Relaxed surfaces of AlZnCuLiPt4 (P4/mmm)

Miller indices refer to the conventional cell with roughly a = 4.0 Å, c = 6.9 Å. A slab's termination, or an adsorbate's site, needn't be the most stable one. Unless it was free, the lattice is the bulk crystal's, which may come from another functional.

A (001) slab (4 Al, 4 Cu, 4 Li, 16 Pt and 4 Zn atoms), relaxed in PBEsol:
32
Lattice="5.6154 0 0 0 5.6154 0 0 0 27.9541" pbc="T T F"
Li 2.808 0 7.168
Zn 0 0 7.349
Pt 1.406 1.434 8.883
Pt 4.209 1.434 8.883
Pt 1.406 4.181 8.883
Pt 4.209 4.181 8.883
Al 0 0 10.51
Cu 2.808 0 10.527
Cu 0 2.808 10.571
Al 2.808 2.808 10.572
Pt 1.402 1.393 12.24
Pt 4.214 1.393 12.24
Pt 1.402 4.222 12.24
Pt 4.214 4.222 12.24
Zn 0 0 13.991
Li 2.808 0 13.986
Li 0 2.808 13.968
Zn 2.808 2.808 13.963
Pt 1.406 1.415 15.714
Pt 4.21 1.415 15.714
Pt 1.406 4.201 15.714
Pt 4.21 4.201 15.714
Al 0 0 17.382
Cu 2.808 0 17.383
Cu 0 2.808 17.427
Al 2.808 2.808 17.444
Pt 1.402 1.374 19.071
Pt 4.214 1.374 19.071
Pt 1.402 4.242 19.071
Pt 4.214 4.242 19.071
Zn 2.808 2.808 20.605
Li 0 2.808 20.786

A (001) slab (2 Al, 2 Cu, 2 Li, 8 Pt and 2 Zn atoms), relaxed in PBEsol with the first 8 atoms held:
16
Lattice="3.9707 0 0 0 3.9707 0 0 0 26.2139" pbc="T T F"
Pt 1.985 0 10.497
Pt 0 1.985 10.497
Zn 0 0 12.237
Li 1.985 1.985 12.237
Pt 1.985 0 13.977
Pt 0 1.985 13.977
Al 0 0 15.67
Cu 1.985 1.985 15.67
Pt 1.985 0 7.146
Pt 0 1.985 7.146
Al 0 0 8.743
Cu 1.985 1.985 8.788
Pt 1.985 0 17.386
Pt 0 1.985 17.386
Zn 0 0 18.984
Li 1.985 1.985 19.161

A (112) slab (5 Al, 5 Cu, 5 Li, 20 Pt and 5 Zn atoms), relaxed in PBEsol:
40
Lattice="5.6154 0 0 0 8.8707 0 0 0 22.9438" pbc="T T F"
Li 2.808 2.743 6.818
Cu 0 7.173 6.995
Zn 0 2.703 7.081
Pt 1.379 0.451 7.227
Pt 4.237 0.451 7.227
Al 2.808 7.152 7.152
Pt 1.375 5.009 7.252
Pt 4.241 5.009 7.252
Li 0 0.835 9.321
Zn 2.808 0.824 9.311
Pt 1.416 3.046 9.271
Pt 4.199 3.046 9.271
Pt 1.391 7.444 9.298
Pt 4.224 7.444 9.298
Al 0 5.251 9.359
Cu 2.808 5.256 9.353
Pt 1.405 1.342 11.462
Pt 4.21 1.342 11.462
Cu 0 3.539 11.472
Al 2.808 3.539 11.472
Pt 1.405 5.736 11.482
Pt 4.21 5.736 11.482
Zn 0 7.974 11.472
Li 2.808 7.974 11.472
Al 0 1.826 13.585
Cu 2.808 1.821 13.591
Li 0 6.242 13.623
Zn 2.808 6.253 13.633
Pt 1.391 8.504 13.646
Pt 4.224 8.504 13.646
Pt 1.416 4.031 13.673
Pt 4.199 4.031 13.673
Pt 1.375 2.068 15.692
Pt 4.241 2.068 15.692
Pt 1.379 6.626 15.717
Pt 4.237 6.626 15.717
Al 2.808 8.796 15.792
Zn 0 4.374 15.863
Cu 0 8.775 15.949
Li 2.808 4.334 16.126

A (113) slab (12 Al, 12 Cu, 12 Li, 48 Pt and 12 Zn atoms), relaxed in PBEsol:
96
Lattice="5.6154 0 0 0 21.7352 0 0 0 24.8648" pbc="T T F"
Li 0 0.357 7.026
Zn 2.808 0.475 7.247
Pt 1.398 13.075 7.705
Pt 4.217 13.075 7.705
Pt 1.399 2.476 7.807
Pt 4.216 2.476 7.807
Cu 2.808 4.606 7.892
Cu 0 15.17 7.935
Al 0 4.601 8.027
Al 2.808 15.129 8.097
Li 0 8.859 8.442
Pt 1.377 17.246 8.474
Pt 4.239 17.246 8.474
Pt 1.429 6.617 8.602
Pt 4.187 6.617 8.602
Li 2.808 19.505 8.618
Zn 2.808 8.784 8.782
Zn 0 19.441 8.809
Pt 1.382 21.656 9.285
Pt 4.233 21.656 9.285
Pt 1.411 10.878 9.417
Pt 4.204 10.878 9.417
Al 0 13.037 9.787
Cu 2.808 13.023 9.819
Cu 0 2.071 9.885
Al 2.808 2.072 9.877
Pt 1.417 4.246 10.183
Pt 4.199 4.246 10.183
Pt 1.396 15.168 10.289
Pt 4.219 15.168 10.289
Li 0 17.379 10.626
Zn 2.808 17.395 10.601
Zn 0 6.444 10.699
Li 2.808 6.463 10.702
Pt 1.388 8.658 11.027
Pt 4.227 8.658 11.027
Pt 1.409 19.567 11.073
Pt 4.206 19.567 11.073
Cu 2.808 21.717 11.544
Cu 0 10.808 11.623
Al 2.808 10.803 11.599
Al 0 21.704 11.572
Pt 1.404 2.127 12.043
Pt 4.211 2.127 12.043
Pt 1.403 12.982 11.99
Pt 4.213 12.982 11.99
Li 0 4.336 12.392
Zn 2.808 4.351 12.385
Zn 0 15.182 12.48
Li 2.808 15.197 12.473
Pt 1.403 17.406 12.821
Pt 4.212 17.406 12.821
Pt 1.405 6.551 12.875
Pt 4.21 6.551 12.875
Cu 2.808 8.725 13.242
Al 0 8.729 13.266
Cu 0 19.551 13.321
Al 2.808 19.564 13.292
Pt 1.42 10.875 13.838
Pt 4.196 10.875 13.838
Pt 1.398 21.701 13.792
Pt 4.217 21.701 13.792
Li 2.808 2.153 14.238
Li 0 13.07 14.162
Zn 2.808 13.088 14.165
Zn 0 2.138 14.264
Pt 1.411 4.365 14.576
Pt 4.204 4.365 14.576
Pt 1.391 15.287 14.682
Pt 4.224 15.287 14.682
Cu 0 6.509 15.046
Al 0 17.461 14.987
Cu 2.808 17.462 14.98
Al 2.808 6.496 15.078
Pt 1.397 8.655 15.447
Pt 4.219 8.655 15.447
Pt 1.425 19.612 15.58
Pt 4.19 19.612 15.58
Zn 2.808 0.091 16.056
Zn 0 10.749 16.083
Li 0 0.027 16.246
Pt 1.379 12.916 16.263
Pt 4.236 12.916 16.263
Pt 1.431 2.287 16.391
Pt 4.184 2.287 16.391
Li 2.808 10.674 16.423
Al 0 4.403 16.768
Al 2.808 14.932 16.838
Cu 2.808 4.363 16.93
Cu 0 14.927 16.973
Pt 1.408 17.057 17.058
Pt 4.207 17.057 17.058
Pt 1.41 6.457 17.16
Pt 4.206 6.457 17.16
Zn 0 19.058 17.618
Li 2.808 19.176 17.838

A (111) slab (8 Al, 8 Cu, 8 Li, 32 Pt and 8 Zn atoms), relaxed in PBEsol:
64
Lattice="5.6154 0 0 0 14.8377 0 0 0 24.6154" pbc="T T F"
Li 0 2.194 6.961
Zn 2.808 2.028 7.237
Pt 1.413 7.171 7.797
Pt 4.203 7.171 7.797
Pt 1.398 0.068 7.917
Pt 4.217 0.068 7.917
Cu 0 5.146 8.295
Cu 2.808 12.817 8.278
Al 0 12.823 8.421
Al 2.808 5.21 8.477
Pt 1.405 3.152 9.01
Pt 4.211 3.152 9.01
Pt 1.429 10.862 9.157
Pt 4.187 10.862 9.157
Li 0 8.611 9.426
Zn 2.808 8.624 9.417
Li 2.808 1.038 9.834
Zn 0 1.057 9.832
Pt 1.402 6.384 10.356
Pt 4.213 6.384 10.356
Pt 1.412 13.694 10.419
Pt 4.203 13.694 10.419
Cu 2.808 4.246 10.923
Al 0 4.257 10.901
Al 2.808 11.653 11.144
Cu 0 11.641 11.16
Pt 1.403 9.443 11.551
Pt 4.212 9.443 11.551
Pt 1.409 2.205 11.735
Pt 4.206 2.205 11.735
Li 0 0.026 12.314
Zn 2.808 0.034 12.298
Zn 0 7.366 12.318
Li 2.808 7.373 12.301
Pt 1.398 5.195 12.88
Pt 4.217 5.195 12.88
Pt 1.404 12.794 13.065
Pt 4.211 12.794 13.065
Al 0 10.585 13.471
Cu 2.808 10.596 13.456
Al 2.808 3.143 13.714
Cu 0 3.153 13.693
Pt 1.395 8.543 14.197
Pt 4.22 8.543 14.197
Pt 1.405 1.015 14.259
Pt 4.21 1.015 14.259
Zn 2.808 6.343 14.784
Li 0 6.361 14.782
Zn 0 13.614 15.199
Li 2.808 13.626 15.189
Pt 1.379 11.376 15.459
Pt 4.236 11.376 15.459
Pt 1.403 4.248 15.605
Pt 4.212 4.248 15.605
Al 0 2.19 16.138
Al 2.808 9.415 16.195
Cu 2.808 2.254 16.321
Cu 0 9.42 16.337
Pt 1.41 7.332 16.698
Pt 4.206 7.332 16.698
Pt 1.395 0.229 16.818
Pt 4.22 0.229 16.818
Zn 0 5.371 17.378
Li 2.808 5.206 17.654
